Relaxed surfaces of MnPtZn2 (Fm-3m)

Miller indices refer to the conventional cell with roughly a = 6.1 Å. A slab's termination, or an adsorbate's site, needn't be the most stable one. Unless it was free, the lattice is the bulk crystal's, which may come from another functional.

A (110) slab (4 Mn, 4 Pt and 8 Zn atoms, net moment 15.7 μB), relaxed in RPBE with the first 8 atoms held:
16
Lattice="4.3724 0 0 0 6.1836 0 0 0 20.8387" pbc="T T F"
Pt 2.186 0 9.326
Zn 0 1.546 9.326
Mn 2.186 3.092 9.326
Zn 0 4.638 9.326
Mn 0 0 11.512
Zn 2.186 1.546 11.512
Pt 0 3.092 11.512
Zn 2.186 4.638 11.512
Zn 2.186 1.605 6.957
Zn 2.186 4.578 6.957
Mn 0 0 7.177
Pt 0 3.092 7.276
Pt 2.186 0 13.562
Mn 2.186 3.092 13.662
Zn 0 1.487 13.881
Zn 0 4.697 13.881

A (110) slab (4 Mn, 4 Pt and 8 Zn atoms, net moment 15.7 μB), relaxed in RPBE with the first 8 atoms held:
16
Lattice="4.3724 0 0 0 6.1836 0 0 0 20.8387" pbc="T T F"
Zn 2.186 1.605 5.707
Zn 2.186 4.578 5.707
Mn 0 0 5.927
Pt 0 3.092 6.026
Pt 2.186 0 8.076
Zn 0 1.546 8.076
Mn 2.186 3.092 8.076
Zn 0 4.638 8.076
Zn 2.186 1.566 10.191
Zn 2.186 4.618 10.191
Pt 0 3.092 10.279
Mn 0 0 10.376
Pt 2.186 0 12.263
Mn 2.186 3.092 12.352
Zn 0 1.505 12.67
Zn 0 4.679 12.67

A (110) slab with N added as an adsorbate (8 Mn, 1 N, 8 Pt and 16 Zn atoms, net moment 31 μB), relaxed in RPBE with the first 16 atoms held:
33
Lattice="4.3724 6.1836 0 -4.3724 6.1836 0 0 0 20.8387" pbc="T T F"
Zn -2.186 4.578 5.707
Zn 2.186 4.578 5.707
Zn -2.186 7.789 5.707
Zn 2.186 7.789 5.707
Mn 0 0 5.927
Mn 0 6.184 5.927
Pt 0 3.092 6.026
Pt 0 9.275 6.026
Zn 0 1.546 8.076
Mn -2.186 3.092 8.076
Mn 2.186 3.092 8.076
Zn 0 4.638 8.076
Pt -2.186 6.184 8.076
Pt 2.186 6.184 8.076
Zn 0 7.729 8.076
Zn 0 10.821 8.076
Pt -0.423 3.092 10.166
Zn -2.642 4.601 10.205
Zn 1.805 4.603 10.212
Zn -2.568 7.764 10.212
Zn 1.73 7.766 10.205
Pt -0.429 9.275 10.289
Mn -0.433 6.061 10.44
Mn 3.94 6.306 10.44
Pt -2.622 6.18 12.255
Pt 1.75 6.187 12.255
Mn -2.11 3.092 12.398
Mn 1.293 3.092 12.422
Zn -0.425 7.827 12.544
Zn -0.425 10.723 12.544
Zn -0.435 1.033 13.192
Zn -0.435 5.151 13.192
N -0.417 3.092 13.283

A (110) slab (8 Mn, 8 Pt and 16 Zn atoms, net moment 31.6 μB), relaxed in RPBE with the first 16 atoms held:
32
Lattice="4.3724 6.1836 0 -4.3724 6.1836 0 0 0 20.8387" pbc="T T F"
Zn -2.186 4.578 5.707
Zn 2.186 4.578 5.707
Zn -2.186 7.789 5.707
Zn 2.186 7.789 5.707
Mn 0 0 5.927
Mn 0 6.184 5.927
Pt 0 3.092 6.026
Pt 0 9.275 6.026
Zn 0 1.546 8.076
Mn -2.186 3.092 8.076
Mn 2.186 3.092 8.076
Zn 0 4.638 8.076
Pt -2.186 6.184 8.076
Pt 2.186 6.184 8.076
Zn 0 7.729 8.076
Zn 0 10.821 8.076
Zn -2.59 4.616 10.205
Zn 1.784 4.616 10.205
Zn -2.588 7.751 10.205
Zn 1.782 7.751 10.205
Pt -0.406 3.092 10.275
Mn -0.409 6.183 10.332
Mn 3.963 6.184 10.332
Pt -0.406 9.275 10.27
Pt -2.307 6.182 12.28
Pt 2.066 6.185 12.28
Mn 2.116 3.092 12.383
Mn 2.115 9.275 12.382
Zn -0.093 1.5 12.647
Zn -0.093 4.684 12.647
Zn -0.094 7.685 12.645
Zn -0.094 10.865 12.645

A (110) slab with O added as an adsorbate (8 Mn, 1 O, 8 Pt and 16 Zn atoms, net moment 31.3 μB), relaxed in RPBE with the first 16 atoms held:
33
Lattice="4.3724 6.1836 0 -4.3724 6.1836 0 0 0 20.8387" pbc="T T F"
Zn -2.186 4.578 5.707
Zn 2.186 4.578 5.707
Zn -2.186 7.789 5.707
Zn 2.186 7.789 5.707
Mn 0 0 5.927
Mn 0 6.184 5.927
Pt 0 3.092 6.026
Pt 0 9.275 6.026
Zn 0 1.546 8.076
Mn -2.186 3.092 8.076
Mn 2.186 3.092 8.076
Zn 0 4.638 8.076
Pt -2.186 6.184 8.076
Pt 2.186 6.184 8.076
Zn 0 7.729 8.076
Zn 0 10.821 8.076
Pt 0.369 3.092 10.237
Zn 2.568 4.598 10.178
Zn -1.804 7.769 10.178
Zn -1.834 4.612 10.256
Mn 0.354 6.127 10.347
Mn -4.019 6.24 10.347
Zn 2.538 7.755 10.256
Pt 0.391 9.275 10.28
Pt 2.233 6.065 12.267
Pt -2.139 6.302 12.267
Mn -2.163 9.275 12.375
Mn -2.142 3.092 12.474
Zn 0.074 7.705 12.583
Zn 0.074 10.845 12.583
Zn 0.013 1.382 12.76
Zn 0.013 4.802 12.76
O -0.629 3.092 13.592
